Relaxed structures from a DFT study of these cases:
- bis(ethylcyclopentadienyl)ruthenium adsorbed on a full inhibitor layer of pyridine (bound by pyridine → pyridine*; 2.5 per nm²) on bare Ru(0001)
- the reaction Ru(EtCp)2 → C14H17Ru* + H* (by C-H scission; Ru(EtCp)2 = bis(ethylcyclopentadienyl)ruthenium) at a full inhibitor layer of pyridine (bound by pyridine → pyridine*; 2.5 per nm²) on bare Ru(0001)
- bis(ethylcyclopentadienyl)ruthenium adsorbed on a full inhibitor layer of pyridine (bound by pyridine → pyridine*; 2.5 per nm²), less one molecule per cell, on bare Ru(0001)
- the reaction Ru(EtCp)2 → C14H17Ru* + H* (by C-H scission; Ru(EtCp)2 = bis(ethylcyclopentadienyl)ruthenium) at a full inhibitor layer of pyridine (bound by pyridine → pyridine*; 2.5 per nm²), less one molecule per cell, on bare Ru(0001)

They can include metastable forms and reference structures, such as a clean host or a free molecule. Learned potentials proposed many of the starting structures, and made any amorphous part.

A slab (C29H33N3Ru101), relaxed in r2SCAN+rVV10 with the first 50 atoms held:
166
Lattice="13.485 0 0 -6.7425 11.6784 0 0 0 27.5" pbc="T T F"
Ru 0 1.557 6
Ru 2.697 1.557 6
Ru 5.394 1.557 6
Ru 8.091 1.557 6
Ru 10.788 1.557 6
Ru -1.349 3.893 6
Ru 1.348 3.893 6
Ru 4.045 3.893 6
Ru 6.742 3.893 6
Ru 9.439 3.893 6
Ru -2.697 6.229 6
Ru 0 6.229 6
Ru 2.697 6.229 6
Ru 5.394 6.229 6
Ru 8.091 6.229 6
Ru -4.046 8.564 6
Ru -1.349 8.564 6
Ru 1.348 8.564 6
Ru 4.045 8.564 6
Ru 6.742 8.564 6
Ru -5.394 10.9 6
Ru -2.697 10.9 6
Ru 0 10.9 6
Ru 2.697 10.9 6
Ru 5.394 10.9 6
Ru 1.348 0.779 8.126
Ru 4.045 0.779 8.126
Ru 6.742 0.779 8.126
Ru 9.439 0.779 8.126
Ru 12.136 0.779 8.126
Ru 0 3.114 8.126
Ru 2.697 3.114 8.126
Ru 5.394 3.114 8.126
Ru 8.091 3.114 8.126
Ru 10.788 3.114 8.126
Ru -1.349 5.45 8.126
Ru 1.348 5.45 8.126
Ru 4.045 5.45 8.126
Ru 6.742 5.45 8.126
Ru 9.439 5.45 8.126
Ru -2.697 7.786 8.126
Ru 0 7.786 8.126
Ru 2.697 7.786 8.126
Ru 5.394 7.786 8.126
Ru 8.091 7.786 8.126
Ru -4.046 10.121 8.126
Ru -1.349 10.121 8.126
Ru 1.348 10.121 8.126
Ru 4.045 10.121 8.126
Ru 6.742 10.121 8.126
Ru 2.693 1.552 10.237
Ru 10.778 1.555 10.244
Ru -1.353 3.886 10.235
Ru 1.349 3.878 10.23
Ru -2.696 6.221 10.239
Ru 0.007 6.226 10.208
Ru 2.711 6.228 10.242
Ru 5.396 6.23 10.243
Ru 8.096 6.224 10.241
Ru -4.039 8.568 10.246
Ru -1.348 8.561 10.228
Ru 1.356 8.574 10.24
Ru 4.057 8.567 10.233
Ru 6.753 8.561 10.244
Ru 5.407 1.542 10.267
Ru -0.001 1.565 10.252
Ru 8.095 1.552 10.256
Ru 4.047 3.894 10.266
Ru 6.739 3.879 10.264
Ru 9.443 3.884 10.259
Ru -5.393 10.892 10.259
Ru -2.696 10.902 10.256
Ru 0.002 10.908 10.275
Ru 2.69 10.903 10.255
Ru 5.391 10.892 10.27
Ru 1.342 0.755 12.282
Ru 3.974 0.843 12.325
Ru 12.123 0.767 12.282
Ru 2.723 3.095 12.304
Ru 5.378 3.146 12.305
Ru 10.782 3.097 12.297
Ru -1.348 5.429 12.316
Ru 4.084 5.438 12.288
Ru 6.742 5.412 12.293
Ru 9.418 5.412 12.286
Ru 1.381 5.454 12.289
Ru -2.655 7.762 12.321
Ru 0.018 7.795 12.255
Ru 2.679 7.775 12.325
Ru 5.417 7.763 12.334
Ru 8.099 7.761 12.343
Ru -1.298 10.037 12.312
Ru 1.33 10.1 12.312
Ru 6.752 10.169 12.291
Ru 9.496 0.786 12.361
Ru -0.006 3.043 12.405
Ru 8.087 3.229 12.355
Ru -4.079 10.137 12.415
Ru 4.036 10.164 12.367
Ru 6.755 0.771 12.507
H -1.462 11.57 13.163
C 1.398 3.942 14.287
C -4.088 7.229 14.347
C 3.853 7.23 14.349
Ru 8.218 1.822 14.411
C -0.993 3.555 14.409
C -1.197 4.995 14.441
N 1.257 5.315 14.366
C -0.036 5.811 14.364
N -2.772 7.666 14.411
N 5.11 7.817 14.417
C -2.568 9.024 14.387
C 5.141 9.194 14.425
C 2.717 9.411 14.398
C 0.323 3.03 14.526
H 2.428 3.587 14.468
C 2.638 7.974 14.464
C 8.262 8.088 14.484
C -4.954 9.517 14.516
C -3.62 9.983 14.539
C 3.995 10.035 14.525
C 6.349 0.994 14.552
H 5.07 2.877 14.59
H 3.834 6.165 14.603
H 9.275 6.167 14.579
H -0.136 6.862 14.641
H -1.553 9.332 14.638
H 11.678 2.915 14.706
H 6.096 9.619 14.7
H 1.84 9.999 14.672
C 5.212 1.849 14.935
H 0.517 2.044 14.924
H -2.06 5.429 14.93
H 1.774 7.495 14.898
H 7.352 7.696 14.926
H -5.705 10.196 14.899
H -3.37 10.961 14.922
H 4.087 11.033 14.932
H 10.091 4.027 15.122
H 7.237 5.028 15.061
H 0.162 10.679 15.451
C -0.506 11.527 15.458
H 10.897 1.465 15.627
C 9.518 3.246 15.586
H 1.843 0.69 15.735
C 9.936 1.904 15.846
C 4.533 1.287 15.997
C 8.196 3.428 16.092
C 7.445 4.726 16.1
C 5.189 0.041 16.316
H 3.092 2.815 16.334
C 8.869 1.246 16.512
H 5.438 3.999 16.489
H 8.113 5.495 16.506
C 7.804 2.182 16.647
H 8.86 0.219 16.844
C 2.159 0.909 16.759
C 3.372 1.844 16.752
C 6.149 4.718 16.896
H 5.688 5.706 16.863
H 6.839 1.967 17.078
H -1.857 11.05 17.112
H -4.346 11.636 17.238
H 1.319 1.358 17.292
H 3.672 2.036 17.79
H 6.326 4.459 17.943

A slab (C29H33N3Ru101), relaxed in r2SCAN+rVV10 with the first 50 atoms held:
166
Lattice="13.485 0 0 -6.7425 11.6784 0 0 0 27.5" pbc="T T F"
Ru 0 1.557 6
Ru 2.697 1.557 6
Ru 5.394 1.557 6
Ru 8.091 1.557 6
Ru 10.788 1.557 6
Ru -1.349 3.893 6
Ru 1.348 3.893 6
Ru 4.045 3.893 6
Ru 6.742 3.893 6
Ru 9.439 3.893 6
Ru -2.697 6.229 6
Ru 0 6.229 6
Ru 2.697 6.229 6
Ru 5.394 6.229 6
Ru 8.091 6.229 6
Ru -4.046 8.564 6
Ru -1.349 8.564 6
Ru 1.348 8.564 6
Ru 4.045 8.564 6
Ru 6.742 8.564 6
Ru -5.394 10.9 6
Ru -2.697 10.9 6
Ru 0 10.9 6
Ru 2.697 10.9 6
Ru 5.394 10.9 6
Ru 1.348 0.779 8.126
Ru 4.045 0.779 8.126
Ru 6.742 0.779 8.126
Ru 9.439 0.779 8.126
Ru 12.136 0.779 8.126
Ru 0 3.114 8.126
Ru 2.697 3.114 8.126
Ru 5.394 3.114 8.126
Ru 8.091 3.114 8.126
Ru 10.788 3.114 8.126
Ru -1.349 5.45 8.126
Ru 1.348 5.45 8.126
Ru 4.045 5.45 8.126
Ru 6.742 5.45 8.126
Ru 9.439 5.45 8.126
Ru -2.697 7.786 8.126
Ru 0 7.786 8.126
Ru 2.697 7.786 8.126
Ru 5.394 7.786 8.126
Ru 8.091 7.786 8.126
Ru -4.046 10.121 8.126
Ru -1.349 10.121 8.126
Ru 1.348 10.121 8.126
Ru 4.045 10.121 8.126
Ru 6.742 10.121 8.126
Ru 0.003 1.547 10.236
Ru 2.705 1.557 10.226
Ru 5.378 1.559 10.247
Ru 10.796 1.566 10.249
Ru -1.354 3.882 10.235
Ru 1.359 3.893 10.246
Ru -2.713 6.234 10.236
Ru 0.011 6.224 10.219
Ru 2.698 6.211 10.239
Ru 5.389 6.233 10.247
Ru 1.35 8.574 10.239
Ru 4.055 8.562 10.239
Ru 6.732 8.562 10.239
Ru 0.007 10.884 10.212
Ru 2.694 10.898 10.242
Ru 8.098 1.559 10.252
Ru 4.051 3.881 10.256
Ru 6.741 3.883 10.271
Ru 9.457 3.89 10.25
Ru 8.08 6.225 10.254
Ru -4.044 8.571 10.256
Ru -1.36 8.564 10.255
Ru -5.378 10.886 10.263
Ru -2.703 10.907 10.266
Ru 5.407 10.89 10.257
Ru 1.371 0.78 12.271
Ru 6.789 0.808 12.258
Ru 9.432 0.812 12.299
Ru 12.188 0.766 12.272
Ru 0.021 3.057 12.316
Ru 2.739 3.114 12.292
Ru 8.082 3.09 12.33
Ru 1.328 5.414 12.344
Ru 4.033 5.399 12.282
Ru 6.691 5.442 12.288
Ru 9.404 5.445 12.264
Ru -1.393 5.467 12.304
Ru 2.651 7.724 12.308
Ru -0.008 7.789 12.262
Ru -1.236 10.073 12.287
Ru 4.08 10.163 12.347
Ru 6.751 10.177 12.291
Ru 5.477 3.103 12.368
Ru 10.834 3.089 12.386
Ru 8.067 7.732 12.379
Ru -2.707 7.763 12.361
Ru 5.349 7.782 12.359
Ru -4.088 10.12 12.435
Ru 1.394 10.087 12.358
Ru 4.114 0.89 12.454
H -2.656 10.952 13.074
H -0.287 10.911 14.226
N 0.62 5.191 14.349
C -1.813 3.479 14.439
C 0.663 3.81 14.394
C -1.853 4.933 14.444
C -0.674 5.724 14.374
C 8.983 7.193 14.387
C 3.5 7.442 14.401
N 4.726 8.099 14.399
C 2.121 9.541 14.422
C 4.621 9.495 14.432
C 4.92 0.886 14.463
C -0.457 2.944 14.478
N -3.163 7.602 14.459
C 2.233 8.083 14.457
C 7.88 8.086 14.513
C -2.938 8.933 14.527
C -5.316 9.493 14.495
C 3.406 10.223 14.489
Ru 6.909 1.922 14.576
H 1.64 3.425 14.627
C -3.971 9.926 14.595
H 8.918 4.108 14.652
H 6.546 5.598 14.684
H 8.829 6.154 14.672
H 3.547 6.384 14.663
H -0.747 6.764 14.688
H -2.729 5.433 14.83
H 1.403 7.489 14.824
H -1.925 9.224 14.783
H 5.517 10.001 14.768
H 7.401 10.2 14.79
H -0.294 1.944 14.871
H 6.915 7.753 14.87
H 3.435 11.239 14.869
C -0.842 11.578 14.898
H 1.318 9.98 15.015
H -3.737 10.89 15.024
H 10.944 2.981 15.071
H 2.185 1.72 15.188
H 3.361 3.014 15.163
C 8.299 3.487 15.281
H 5.16 4.836 15.426
C 6.216 5.072 15.595
C 4.134 1.139 15.652
H 9.61 1.7 15.662
C 3.044 2.132 15.742
C 8.68 2.22 15.828
C 6.98 3.803 15.76
C -1.118 11.206 16.249
C 6.593 2.75 16.643
C 4.543 0.28 16.69
C 7.626 1.786 16.682
H 5.782 6.894 16.678
C 6.363 5.981 16.817
H -0.582 10.457 16.82
H 7.408 6.256 16.979
C 2.595 2.531 17.14
H 1.797 3.275 17.089
H 7.608 0.863 17.238
H 5.654 2.69 17.169
H 4.13 0.267 17.691
H 2.214 1.672 17.695
H 3.416 2.963 17.718
H 6.006 5.474 17.716

A slab (C29H33N3Ru101), relaxed in r2SCAN+rVV10 with the first 50 atoms held:
166
Lattice="13.485 0 0 -6.7425 11.6784 0 0 0 27.5" pbc="T T F"
Ru 0 1.557 6
Ru 2.697 1.557 6
Ru 5.394 1.557 6
Ru 8.091 1.557 6
Ru 10.788 1.557 6
Ru -1.349 3.893 6
Ru 1.348 3.893 6
Ru 4.045 3.893 6
Ru 6.742 3.893 6
Ru 9.439 3.893 6
Ru -2.697 6.229 6
Ru 0 6.229 6
Ru 2.697 6.229 6
Ru 5.394 6.229 6
Ru 8.091 6.229 6
Ru -4.046 8.564 6
Ru -1.349 8.564 6
Ru 1.348 8.564 6
Ru 4.045 8.564 6
Ru 6.742 8.564 6
Ru -5.394 10.9 6
Ru -2.697 10.9 6
Ru 0 10.9 6
Ru 2.697 10.9 6
Ru 5.394 10.9 6
Ru 1.348 0.779 8.126
Ru 4.045 0.779 8.126
Ru 6.742 0.779 8.126
Ru 9.439 0.779 8.126
Ru 12.136 0.779 8.126
Ru 0 3.114 8.126
Ru 2.697 3.114 8.126
Ru 5.394 3.114 8.126
Ru 8.091 3.114 8.126
Ru 10.788 3.114 8.126
Ru -1.349 5.45 8.126
Ru 1.348 5.45 8.126
Ru 4.045 5.45 8.126
Ru 6.742 5.45 8.126
Ru 9.439 5.45 8.126
Ru -2.697 7.786 8.126
Ru 0 7.786 8.126
Ru 2.697 7.786 8.126
Ru 5.394 7.786 8.126
Ru 8.091 7.786 8.126
Ru -4.046 10.121 8.126
Ru -1.349 10.121 8.126
Ru 1.348 10.121 8.126
Ru 4.045 10.121 8.126
Ru 6.742 10.121 8.126
Ru 8.093 1.559 10.249
Ru 10.779 1.555 10.237
Ru -1.355 3.89 10.237
Ru 1.344 3.873 10.231
Ru -2.694 6.221 10.242
Ru 0.006 6.23 10.213
Ru 2.707 6.229 10.237
Ru 5.395 6.227 10.235
Ru 8.093 6.225 10.242
Ru -4.041 8.564 10.249
Ru 1.35 8.571 10.24
Ru 4.054 8.567 10.235
Ru 6.748 8.559 10.238
Ru -2.691 10.897 10.246
Ru 2.701 1.55 10.252
Ru 5.408 1.548 10.258
Ru -0.005 1.559 10.25
Ru 4.036 3.896 10.258
Ru 6.745 3.88 10.269
Ru 9.437 3.886 10.263
Ru -1.346 8.571 10.259
Ru -5.397 10.884 10.257
Ru 0 10.919 10.278
Ru 2.687 10.903 10.25
Ru 5.39 10.889 10.265
Ru 1.318 0.75 12.307
Ru 4.037 0.786 12.31
Ru 9.473 0.783 12.338
Ru 12.124 0.773 12.277
Ru 2.709 3.099 12.312
Ru 10.778 3.098 12.287
Ru 5.378 3.151 12.302
Ru -1.357 5.433 12.334
Ru 4.072 5.443 12.272
Ru 6.742 5.41 12.288
Ru 9.406 5.413 12.287
Ru 1.386 5.457 12.301
Ru -2.661 7.761 12.333
Ru 0.013 7.792 12.272
Ru 2.689 7.778 12.321
Ru 5.411 7.758 12.331
Ru 8.093 7.757 12.344
Ru -1.312 10.115 12.3
Ru 1.332 10.105 12.295
Ru 6.751 10.163 12.289
Ru -0.035 3.043 12.4
Ru 8.086 3.199 12.36
Ru -4.062 10.123 12.392
Ru 4.024 10.163 12.369
Ru 6.694 0.771 12.474
H 2.66 1.5 13.372
H 4.378 3.065 14.235
C -0.194 5.904 14.349
Ru 8.154 1.638 14.402
C 1.435 4.196 14.356
N 1.147 5.534 14.381
C 3.778 7.243 14.35
C 9.302 7.186 14.35
N -2.852 7.564 14.421
N 5.083 7.725 14.417
C -2.584 8.904 14.406
C 5.229 9.087 14.417
C 2.831 9.513 14.424
C 0.447 3.17 14.512
C -0.914 3.557 14.459
C -1.26 4.971 14.462
C 2.631 8.086 14.459
C 8.217 8.1 14.485
C -4.941 9.519 14.499
C -3.585 9.927 14.523
C 4.156 10.022 14.519
C 6.279 0.693 14.552
H 2.466 3.957 14.608
H 9.128 6.131 14.584
H 3.672 6.19 14.614
H -0.389 6.941 14.631
H -1.567 9.159 14.672
H 6.209 9.438 14.7
H 2.028 10.173 14.731
H -1.637 2.855 14.835
H 0.748 2.208 14.909
H -2.169 5.317 14.936
H 1.723 7.678 14.879
H 7.291 7.738 14.919
H -5.665 10.236 14.869
H -3.298 10.89 14.922
H 4.354 10.992 14.949
H 5.896 3.464 15.012
H 10.098 3.794 15.022
H 0.236 10.265 14.957
H 10.944 1.221 15.231
C 4.972 2.905 15.176
C 5.277 1.462 15.335
C -0.389 11.09 15.261
C 9.589 2.982 15.508
H 7.48 4.946 15.488
C 10.024 1.628 15.616
C 8.341 3.122 16.181
H 4.027 4.592 16.165
C 9.035 0.915 16.348
C 4.184 3.523 16.322
C -1.229 11.095 16.342
C 4.844 0.682 16.383
H 3.207 3.048 16.442
C 7.67 4.432 16.439
H 2.315 11.546 16.607
C 8.003 1.835 16.681
H 6.697 4.265 16.902
H 9.501 5.52 16.911
H -1.38 10.284 17.043
H 4.154 0.989 17.158
H 7.089 1.583 17.2
H 4.717 3.4 17.268
C 8.519 5.327 17.348
H 8.028 6.289 17.504
H 8.676 4.856 18.321

A slab (C29H33N3Ru101), relaxed in r2SCAN+rVV10 with the first 50 atoms held:
166
Lattice="13.485 0 0 -6.7425 11.6784 0 0 0 27.5" pbc="T T F"
Ru 0 1.557 6
Ru 2.697 1.557 6
Ru 5.394 1.557 6
Ru 8.091 1.557 6
Ru 10.788 1.557 6
Ru -1.349 3.893 6
Ru 1.348 3.893 6
Ru 4.045 3.893 6
Ru 6.742 3.893 6
Ru 9.439 3.893 6
Ru -2.697 6.229 6
Ru 0 6.229 6
Ru 2.697 6.229 6
Ru 5.394 6.229 6
Ru 8.091 6.229 6
Ru -4.046 8.564 6
Ru -1.349 8.564 6
Ru 1.348 8.564 6
Ru 4.045 8.564 6
Ru 6.742 8.564 6
Ru -5.394 10.9 6
Ru -2.697 10.9 6
Ru 0 10.9 6
Ru 2.697 10.9 6
Ru 5.394 10.9 6
Ru 1.348 0.779 8.126
Ru 4.045 0.779 8.126
Ru 6.742 0.779 8.126
Ru 9.439 0.779 8.126
Ru 12.136 0.779 8.126
Ru 0 3.114 8.126
Ru 2.697 3.114 8.126
Ru 5.394 3.114 8.126
Ru 8.091 3.114 8.126
Ru 10.788 3.114 8.126
Ru -1.349 5.45 8.126
Ru 1.348 5.45 8.126
Ru 4.045 5.45 8.126
Ru 6.742 5.45 8.126
Ru 9.439 5.45 8.126
Ru -2.697 7.786 8.126
Ru 0 7.786 8.126
Ru 2.697 7.786 8.126
Ru 5.394 7.786 8.126
Ru 8.091 7.786 8.126
Ru -4.046 10.121 8.126
Ru -1.349 10.121 8.126
Ru 1.348 10.121 8.126
Ru 4.045 10.121 8.126
Ru 6.742 10.121 8.126
Ru -0.006 1.549 10.238
Ru 2.702 1.551 10.235
Ru 10.787 1.563 10.235
Ru -1.36 3.881 10.241
Ru 1.356 3.893 10.237
Ru -2.714 6.226 10.235
Ru 0.01 6.224 10.22
Ru 5.393 6.221 10.248
Ru -4.046 8.571 10.249
Ru -1.354 8.566 10.242
Ru 1.349 8.571 10.249
Ru 4.049 8.561 10.236
Ru 6.749 8.561 10.245
Ru -2.69 10.897 10.248
Ru 5.395 1.558 10.259
Ru 8.091 1.557 10.252
Ru 4.05 3.893 10.268
Ru 6.742 3.889 10.262
Ru 9.448 3.887 10.261
Ru 2.7 6.222 10.25
Ru 8.08 6.227 10.256
Ru -5.391 10.886 10.258
Ru -0.002 10.902 10.261
Ru 2.691 10.89 10.254
Ru 5.39 10.886 10.275
Ru 1.356 0.777 12.269
Ru 4.052 0.818 12.295
Ru 6.747 0.776 12.303
Ru 9.43 0.813 12.289
Ru 12.15 0.771 12.279
Ru 0.01 3.05 12.327
Ru 2.734 3.091 12.291
Ru 5.413 3.114 12.312
Ru 8.092 3.109 12.307
Ru 1.324 5.408 12.342
Ru 4.048 5.409 12.307
Ru 6.733 5.41 12.301
Ru 9.397 5.431 12.284
Ru -1.386 5.458 12.314
Ru -2.684 7.774 12.308
Ru -0.002 7.781 12.265
Ru 2.644 7.758 12.342
Ru 5.406 7.764 12.324
Ru -1.302 10.125 12.309
Ru 1.313 10.148 12.326
Ru 6.754 10.174 12.29
Ru 10.793 3.092 12.401
Ru 8.101 7.772 12.383
Ru 4.043 10.148 12.368
Ru -4.064 10.183 12.424
C 3.873 7.196 14.332
C -1.84 3.537 14.445
C 0.662 3.657 14.4
N 0.718 5.05 14.361
C -0.529 5.677 14.392
C -4.211 7.46 14.421
N -2.875 7.862 14.393
N 5.066 7.897 14.394
C -2.639 9.216 14.367
C 2.523 9.241 14.407
C 4.968 9.28 14.426
C -0.534 2.893 14.486
C -1.77 4.992 14.469
C 2.587 7.808 14.478
C 8.181 8.358 14.521
C -5.005 9.783 14.504
C 3.743 9.994 14.524
H 3.968 6.137 14.591
H -1.596 9.504 14.558
C -3.648 10.205 14.558
H 1.6 3.177 14.667
H 9.118 6.426 14.723
H -0.514 6.728 14.681
H 1.587 9.734 14.683
H 5.879 9.787 14.722
H -0.458 1.876 14.86
H -2.607 5.549 14.863
H 1.77 7.219 14.874
H 7.248 8.001 14.943
H -5.752 10.486 14.857
H 3.724 10.991 14.948
H -3.365 11.181 14.928
H 10.843 3.074 15.02
H 3.298 4.224 15.23
H 5.921 4.816 15.409
H 2.167 1.27 15.658
C 3.963 3.915 16.026
C 5.352 4.238 16.124
C 2.065 1.174 16.744
H 1.351 6.06 16.663
H 3.813 7.791 16.844
H 1.081 0.751 16.959
H 2.821 0.462 17.084
H 1.472 3.223 17.093
H 1.162 8.53 17.131
C 3.594 3.125 17.163
C 5.855 3.641 17.319
H -0.404 7.718 17.264
C 2.248 2.53 17.431
H 6.872 3.698 17.676
C 1.299 6.435 17.689
C 3.805 7.201 17.748
C 0.594 7.792 17.703
Ru 4.281 5.072 17.838
C 4.777 2.954 17.956
H 0.709 5.704 18.249
C 2.678 6.488 18.275
H 2.116 2.415 18.511
H 5.903 7.426 18.495
C 4.915 7.013 18.626
H 0.49 8.175 18.721
H 4.834 2.402 18.883
C 3.108 5.869 19.492
C 4.485 6.184 19.706
H 2.488 5.259 20.133
H 5.09 5.859 20.538

A slab (C29H33N3Ru101), relaxed in r2SCAN+rVV10 with the first 50 atoms held:
166
Lattice="13.485 0 0 -6.7425 11.6784 0 0 0 27.5" pbc="T T F"
Ru 0 1.557 6
Ru 2.697 1.557 6
Ru 5.394 1.557 6
Ru 8.091 1.557 6
Ru 10.788 1.557 6
Ru -1.349 3.893 6
Ru 1.348 3.893 6
Ru 4.045 3.893 6
Ru 6.742 3.893 6
Ru 9.439 3.893 6
Ru -2.697 6.229 6
Ru 0 6.229 6
Ru 2.697 6.229 6
Ru 5.394 6.229 6
Ru 8.091 6.229 6
Ru -4.046 8.564 6
Ru -1.349 8.564 6
Ru 1.348 8.564 6
Ru 4.045 8.564 6
Ru 6.742 8.564 6
Ru -5.394 10.9 6
Ru -2.697 10.9 6
Ru 0 10.9 6
Ru 2.697 10.9 6
Ru 5.394 10.9 6
Ru 1.348 0.779 8.126
Ru 4.045 0.779 8.126
Ru 6.742 0.779 8.126
Ru 9.439 0.779 8.126
Ru 12.136 0.779 8.126
Ru 0 3.114 8.126
Ru 2.697 3.114 8.126
Ru 5.394 3.114 8.126
Ru 8.091 3.114 8.126
Ru 10.788 3.114 8.126
Ru -1.349 5.45 8.126
Ru 1.348 5.45 8.126
Ru 4.045 5.45 8.126
Ru 6.742 5.45 8.126
Ru 9.439 5.45 8.126
Ru -2.697 7.786 8.126
Ru 0 7.786 8.126
Ru 2.697 7.786 8.126
Ru 5.394 7.786 8.126
Ru 8.091 7.786 8.126
Ru -4.046 10.121 8.126
Ru -1.349 10.121 8.126
Ru 1.348 10.121 8.126
Ru 4.045 10.121 8.126
Ru 6.742 10.121 8.126
Ru -0.005 1.549 10.239
Ru 2.701 1.552 10.235
Ru 10.788 1.564 10.236
Ru -1.36 3.88 10.241
Ru 1.356 3.894 10.237
Ru -2.715 6.226 10.236
Ru 0.009 6.224 10.22
Ru 5.392 6.222 10.249
Ru -4.046 8.572 10.248
Ru -1.355 8.567 10.242
Ru 4.047 8.56 10.238
Ru 6.749 8.561 10.245
Ru -2.691 10.897 10.249
Ru 5.396 1.559 10.256
Ru 8.092 1.557 10.252
Ru 4.05 3.893 10.266
Ru 6.742 3.888 10.26
Ru 9.449 3.886 10.26
Ru 2.699 6.225 10.252
Ru 8.081 6.227 10.254
Ru 1.35 8.57 10.25
Ru -5.39 10.886 10.259
Ru -0.001 10.9 10.261
Ru 2.693 10.89 10.255
Ru 5.391 10.887 10.274
Ru 1.356 0.779 12.269
Ru 4.046 0.817 12.292
Ru 6.754 0.772 12.296
Ru 9.432 0.81 12.289
Ru 12.149 0.769 12.28
Ru 0.012 3.051 12.327
Ru 2.731 3.095 12.292
Ru 5.415 3.12 12.309
Ru 8.093 3.103 12.304
Ru 1.321 5.411 12.341
Ru 4.044 5.404 12.31
Ru 6.733 5.415 12.298
Ru 9.401 5.433 12.282
Ru -1.389 5.458 12.315
Ru -2.686 7.776 12.307
Ru -0.007 7.782 12.265
Ru 5.403 7.762 12.32
Ru -1.305 10.125 12.309
Ru 1.316 10.145 12.324
Ru 6.755 10.174 12.292
Ru 10.799 3.088 12.407
Ru 2.637 7.759 12.365
Ru 8.1 7.771 12.381
Ru 4.043 10.142 12.367
Ru -4.062 10.189 12.434
C 3.852 7.162 14.333
C -1.82 3.519 14.448
C 0.683 3.685 14.407
N 0.712 5.076 14.365
C -0.547 5.682 14.39
C -4.206 7.467 14.425
N -2.877 7.891 14.39
N 5.046 7.863 14.387
C 2.502 9.201 14.423
C 4.948 9.245 14.429
C -2.664 9.251 14.365
C -0.499 2.899 14.486
C -1.777 4.976 14.469
C 2.568 7.771 14.508
C 8.173 8.349 14.519
C -5.037 9.777 14.505
C 3.723 9.959 14.521
H 3.946 6.089 14.552
H -1.624 9.556 14.551
C -3.687 10.223 14.573
H 4.625 1.93 14.73
H 1.636 3.228 14.67
H 9.135 6.435 14.738
H -0.55 6.733 14.68
H 1.567 9.694 14.7
H 5.858 9.75 14.73
H -0.407 1.885 14.863
H 6.27 5.23 14.923
H -2.623 5.516 14.87
H 1.753 7.175 14.9
H 7.246 7.974 14.94
H -5.799 10.467 14.851
H 3.706 10.957 14.945
H 10.886 3.041 15.043
H 8.599 3.879 14.978
H -3.419 11.198 14.964
H 6.93 0.582 15.108
C 5.064 1.676 15.69
C 8.027 4.183 15.847
C 6.79 4.899 15.817
C 6.282 0.96 15.89
H 2.011 1.278 16.015
H 3.076 3.498 16.478
Ru 6.468 2.957 16.764
H 4.35 5.758 16.848
H 5.815 7.801 16.898
C 2.027 1.692 17.029
C 4.511 2.01 16.967
H 1.069 2.185 17.205
C 3.191 2.673 17.189
C 8.361 3.945 17.216
C 6.344 5.101 17.163
C 6.491 0.84 17.298
H 9.242 3.437 17.576
C 5.138 5.866 17.599
H 2.121 0.856 17.726
H 7.32 0.345 17.778
C 5.441 7.35 17.818
C 5.398 1.483 17.959
C 7.327 4.51 18.023
H 4.541 7.891 18.121
H 3.168 3.119 18.188
H 4.749 5.427 18.522
H 6.197 7.482 18.595
H 5.257 1.555 19.028
H 7.29 4.505 19.102
